Relaxed crystal structures

Zn3MnS4 (P-4m2), relaxed in r2SCAN:
{"group": "P-4m2", "cell": {"a": 3.824, "c": 10.941}, "sites": [["Mn", "1a", 0, 0, 0], ["Zn", "2f", 0.5, 0.5, 0.2548], ["Zn", "1d", 0, 0, 0.5], ["S", "2g", 0, 0.5, 0.1316], ["S", "2g", 0, 0.5, 0.6226]]}

MgMnTe2 (P-4m2), relaxed in HSE06:
{"group": "P-4m2", "cell": {"a": 4.537, "c": 6.424}, "sites": [["Mg", "1a", 0, 0, 0], ["Mn", "1c", 0.5, 0.5, 0.5], ["Te", "2g", 0, 0.5, 0.254]]}
